Relaxed surfaces of ScNbNi2Sn2 (I-42d)

Miller indices refer to the conventional cell with roughly a = 6.0 Å, c = 12.0 Å. A slab's termination, or an adsorbate's site, needn't be the most stable one. Unless it was free, the lattice is the bulk crystal's, which may come from another functional.

A (100) slab (6 Nb, 12 Ni, 6 Sc and 12 Sn atoms), relaxed in r2SCAN+rVV10:
36
Lattice="5.9991 0 0 0 12.0239 0 0 0 23.8986" pbc="T T F"
Ni 4.246 10.695 7.62
Ni 1.581 1.503 7.722
Sn 3.107 3.085 8.865
Sc 2.967 6.013 8.912
Sn 5.962 5.961 8.901
Sn 2.937 8.953 8.886
Sc 5.97 8.965 8.935
Sn 0.002 11.992 8.86
Nb 0.047 3.01 9.05
Nb 2.99 0.017 9.063
Ni 4.532 1.507 10.382
Ni 1.429 4.514 10.479
Ni 4.491 7.504 10.532
Ni 1.567 10.481 10.465
Sn 3 0.008 11.949
Sn 0 2.986 11.949
Sc 3 3.004 11.949
Nb 0 6.018 11.949
Sn 3 5.984 11.949
Sn 0 9.021 11.949
Nb 3 8.999 11.949
Sc 0 12.006 11.949
Ni 4.57 4.514 13.42
Ni 1.508 7.504 13.367
Ni 4.432 10.481 13.434
Ni 1.467 1.507 13.516
Nb 3.009 0.017 14.835
Nb 5.952 3.01 14.849
Sn 2.892 3.085 15.034
Sn 0.037 5.961 14.997
Sc 3.032 6.013 14.986
Sc 0.03 8.965 14.964
Sn 3.062 8.953 15.013
Sn 5.997 11.992 15.039
Ni 4.418 1.503 16.177
Ni 1.753 10.695 16.278

A (100) slab with CO added as an adsorbate (1 C, 12 Nb, 24 Ni, 1 O, 12 Sc and 24 Sn atoms), relaxed in r2SCAN+rVV10 with the first 44 atoms held:
74
Lattice="11.9981 0 0 0 12.0239 0 0 0 23.8986" pbc="T T F"
Ni 4.246 10.695 6.37
Ni 10.245 10.695 6.37
Ni 1.581 1.503 6.472
Ni 7.581 1.503 6.472
Sn 3.107 3.085 7.615
Sn 9.106 3.085 7.615
Sn 2.937 8.953 7.636
Sn 8.936 8.953 7.636
Sn 0.002 11.992 7.61
Sn 6.001 11.992 7.61
Sc 2.967 6.013 7.662
Sn 5.962 5.961 7.651
Sc 8.966 6.013 7.662
Sn 11.961 5.961 7.651
Sc 5.97 8.965 7.685
Sc 11.969 8.965 7.685
Nb 2.99 0.017 7.813
Nb 8.989 0.017 7.813
Nb 0.047 3.01 7.8
Nb 6.046 3.01 7.8
Ni 4.532 1.507 9.132
Ni 10.531 1.507 9.132
Ni 1.429 4.514 9.229
Ni 7.428 4.514 9.229
Ni 1.567 10.481 9.215
Ni 7.566 10.481 9.215
Ni 4.491 7.504 9.282
Ni 10.49 7.504 9.282
Sn 3 0.008 10.699
Sn 8.999 0.008 10.699
Sn 0 2.986 10.699
Sc 3 3.004 10.699
Sn 5.999 2.986 10.699
Sc 8.999 3.004 10.699
Nb 0 6.018 10.699
Sn 3 5.984 10.699
Nb 5.999 6.018 10.699
Sn 8.999 5.984 10.699
Sn 0 9.021 10.699
Nb 3 8.999 10.699
Sn 5.999 9.021 10.699
Nb 8.999 8.999 10.699
Sc 0 12.006 10.699
Sc 5.999 12.006 10.699
Ni 1.501 7.501 12.11
Ni 7.505 7.506 12.119
Ni 4.575 4.517 12.17
Ni 10.574 4.508 12.172
Ni 4.439 10.474 12.182
Ni 10.424 10.477 12.18
Ni 1.453 1.52 12.269
Ni 7.474 1.514 12.262
Nb 3.017 0.031 13.613
Nb 9.021 0.021 13.587
Nb 5.98 3.037 13.62
Nb 11.953 2.993 13.602
Sn 0.041 5.948 13.744
Sc 3.036 6.027 13.743
Sn 6.036 5.975 13.748
Sc 9.029 6.013 13.732
Sc 0.003 8.935 13.735
Sc 6.008 8.977 13.71
Sn 2.915 3.105 13.771
Sn 8.906 3.084 13.782
Sn 3.024 8.959 13.76
Sn 9.045 8.957 13.758
Sn 6.02 12.02 13.774
Sn 11.995 11.957 13.789
Ni 4.427 1.511 14.928
Ni 10.424 1.493 14.94
Ni 7.754 10.707 15.031
Ni 1.804 10.753 15.071
C 3.109 0.101 15.788
O 3.287 0.273 16.948

A (100) slab with CO added as an adsorbate (1 C, 12 Nb, 24 Ni, 1 O, 12 Sc and 24 Sn atoms), relaxed in r2SCAN+rVV10 with the first 44 atoms held:
74
Lattice="11.9981 0 0 0 12.0239 0 0 0 23.8986" pbc="T T F"
Ni 4.246 10.695 6.37
Ni 10.245 10.695 6.37
Ni 1.581 1.503 6.472
Ni 7.581 1.503 6.472
Sn 3.107 3.085 7.615
Sn 9.106 3.085 7.615
Sn 2.937 8.953 7.636
Sn 8.936 8.953 7.636
Sn 0.002 11.992 7.61
Sn 6.001 11.992 7.61
Sc 2.967 6.013 7.662
Sn 5.962 5.961 7.651
Sc 8.966 6.013 7.662
Sn 11.961 5.961 7.651
Sc 5.97 8.965 7.685
Sc 11.969 8.965 7.685
Nb 2.99 0.017 7.813
Nb 8.989 0.017 7.813
Nb 0.047 3.01 7.8
Nb 6.046 3.01 7.8
Ni 4.532 1.507 9.132
Ni 10.531 1.507 9.132
Ni 1.429 4.514 9.229
Ni 7.428 4.514 9.229
Ni 1.567 10.481 9.215
Ni 7.566 10.481 9.215
Ni 4.491 7.504 9.282
Ni 10.49 7.504 9.282
Sn 3 0.008 10.699
Sn 8.999 0.008 10.699
Sn 0 2.986 10.699
Sc 3 3.004 10.699
Sn 5.999 2.986 10.699
Sc 8.999 3.004 10.699
Nb 0 6.018 10.699
Sn 3 5.984 10.699
Nb 5.999 6.018 10.699
Sn 8.999 5.984 10.699
Sn 0 9.021 10.699
Nb 3 8.999 10.699
Sn 5.999 9.021 10.699
Nb 8.999 8.999 10.699
Sc 0 12.006 10.699
Sc 5.999 12.006 10.699
Ni 1.512 7.501 12.121
Ni 7.505 7.503 12.115
Ni 4.57 4.515 12.171
Ni 10.569 4.512 12.167
Ni 4.432 10.495 12.176
Ni 10.425 10.485 12.187
Ni 1.477 1.499 12.265
Ni 7.467 1.505 12.267
Nb 9.014 0.024 13.586
Nb 5.952 3.01 13.6
Nb 11.952 2.998 13.597
Nb 2.998 12.023 13.583
Sn 0.05 5.939 13.743
Sc 3.053 6.037 13.733
Sn 6.047 5.955 13.75
Sc 9.041 6.015 13.738
Sn 3.056 8.992 13.748
Sc 6.008 8.957 13.716
Sn 2.892 3.086 13.78
Sn 8.893 3.087 13.782
Sc 11.991 8.929 13.758
Sn 9.036 8.959 13.756
Sn 0.016 11.992 13.778
Sn 5.991 11.992 13.783
Ni 4.426 1.514 14.927
Ni 10.43 1.511 14.927
Ni 7.747 10.707 15.03
Ni 1.51 10.464 15.081
C 0.626 9.664 16.359
O 0.118 9.223 17.296

A (100) slab (12 Nb, 24 Ni, 12 Sc and 24 Sn atoms), relaxed in HSE06+D4 with the first 44 atoms held:
72
Lattice="11.9981 0 0 0 12.0239 0 0 0 23.8986" pbc="T T F"
Ni 4.246 10.695 6.37
Ni 10.245 10.695 6.37
Ni 1.581 1.503 6.472
Ni 7.581 1.503 6.472
Sn 3.107 3.085 7.615
Sn 9.106 3.085 7.615
Sn 2.937 8.953 7.636
Sn 8.936 8.953 7.636
Sn 0.002 11.992 7.61
Sn 6.001 11.992 7.61
Sc 2.967 6.013 7.662
Sn 5.962 5.961 7.651
Sc 8.966 6.013 7.662
Sn 11.961 5.961 7.651
Sc 5.97 8.965 7.685
Sc 11.969 8.965 7.685
Nb 2.99 0.017 7.813
Nb 8.989 0.017 7.813
Nb 0.047 3.01 7.8
Nb 6.046 3.01 7.8
Ni 4.532 1.507 9.132
Ni 10.531 1.507 9.132
Ni 1.429 4.514 9.229
Ni 7.428 4.514 9.229
Ni 1.567 10.481 9.215
Ni 7.566 10.481 9.215
Ni 4.491 7.504 9.282
Ni 10.49 7.504 9.282
Sn 3 0.008 10.699
Sn 8.999 0.008 10.699
Sn 0 2.986 10.699
Sc 3 3.004 10.699
Sn 5.999 2.986 10.699
Sc 8.999 3.004 10.699
Nb 0 6.018 10.699
Sn 3 5.984 10.699
Nb 5.999 6.018 10.699
Sn 8.999 5.984 10.699
Sn 0 9.021 10.699
Nb 3 8.999 10.699
Sn 5.999 9.021 10.699
Nb 8.999 8.999 10.699
Sc 0 12.006 10.699
Sc 5.999 12.006 10.699
Ni 4.564 4.504 12.145
Ni 10.563 4.504 12.145
Ni 1.508 7.505 12.1
Ni 7.507 7.505 12.1
Ni 1.471 1.502 12.237
Ni 7.47 1.502 12.237
Ni 4.432 10.496 12.161
Ni 10.431 10.496 12.161
Nb 3.013 0.029 13.565
Nb 9.012 0.029 13.565
Nb 5.95 3.004 13.57
Nb 11.949 3.004 13.57
Sn 2.896 3.072 13.746
Sn 8.895 3.072 13.746
Sn 0.048 5.939 13.714
Sn 6.047 5.939 13.714
Sc 3.053 6.021 13.708
Sc 9.052 6.021 13.708
Sc 0.008 8.954 13.686
Sn 3.055 8.965 13.724
Sc 6.007 8.954 13.686
Sn 9.054 8.965 13.724
Sn 5.992 12.006 13.754
Sn 11.991 12.006 13.754
Ni 4.433 1.524 14.952
Ni 10.432 1.524 14.952
Ni 1.748 10.706 14.991
Ni 7.747 10.706 14.991

A (100) slab with CO added as an adsorbate (1 C, 12 Nb, 24 Ni, 1 O, 12 Sc and 24 Sn atoms), relaxed in HSE06+D4 with the first 44 atoms held:
74
Lattice="11.9981 0 0 0 12.0239 0 0 0 23.8986" pbc="T T F"
Ni 4.246 10.695 6.37
Ni 10.245 10.695 6.37
Ni 1.581 1.503 6.472
Ni 7.581 1.503 6.472
Sn 3.107 3.085 7.615
Sn 9.106 3.085 7.615
Sn 2.937 8.953 7.636
Sn 8.936 8.953 7.636
Sn 0.002 11.992 7.61
Sn 6.001 11.992 7.61
Sc 2.967 6.013 7.662
Sn 5.962 5.961 7.651
Sc 8.966 6.013 7.662
Sn 11.961 5.961 7.651
Sc 5.97 8.965 7.685
Sc 11.969 8.965 7.685
Nb 2.99 0.017 7.813
Nb 8.989 0.017 7.813
Nb 0.047 3.01 7.8
Nb 6.046 3.01 7.8
Ni 4.532 1.507 9.132
Ni 10.531 1.507 9.132
Ni 1.429 4.514 9.229
Ni 7.428 4.514 9.229
Ni 1.567 10.481 9.215
Ni 7.566 10.481 9.215
Ni 4.491 7.504 9.282
Ni 10.49 7.504 9.282
Sn 3 0.008 10.699
Sn 8.999 0.008 10.699
Sn 0 2.986 10.699
Sc 3 3.004 10.699
Sn 5.999 2.986 10.699
Sc 8.999 3.004 10.699
Nb 0 6.018 10.699
Sn 3 5.984 10.699
Nb 5.999 6.018 10.699
Sn 8.999 5.984 10.699
Sn 0 9.021 10.699
Nb 3 8.999 10.699
Sn 5.999 9.021 10.699
Nb 8.999 8.999 10.699
Sc 0 12.006 10.699
Sc 5.999 12.006 10.699
Ni 4.567 4.511 12.144
Ni 10.567 4.497 12.148
Ni 1.5 7.499 12.089
Ni 7.508 7.507 12.102
Ni 1.447 1.522 12.237
Ni 7.485 1.507 12.229
Ni 4.446 10.482 12.155
Ni 10.423 10.49 12.153
Nb 3.009 0.035 13.598
Nb 9.021 0.026 13.566
Nb 5.998 3.045 13.592
Nb 11.95 2.976 13.576
Sn 6.019 0.002 13.74
Sn 2.901 3.107 13.739
Sn 8.916 3.068 13.744
Sn 0.06 5.923 13.701
Sc 3.068 6.048 13.715
Sn 6.052 5.957 13.71
Sc 9.048 6.018 13.702
Sc 11.995 8.934 13.713
Sn 3.009 8.977 13.711
Sc 5.982 8.962 13.681
Sn 9.04 8.972 13.713
Sn 11.987 11.966 13.752
Ni 4.446 1.539 14.863
Ni 10.443 1.509 14.968
Ni 1.78 10.748 15.027
Ni 7.746 10.711 14.999
C 3.112 0.123 15.746
O 3.272 0.279 16.9
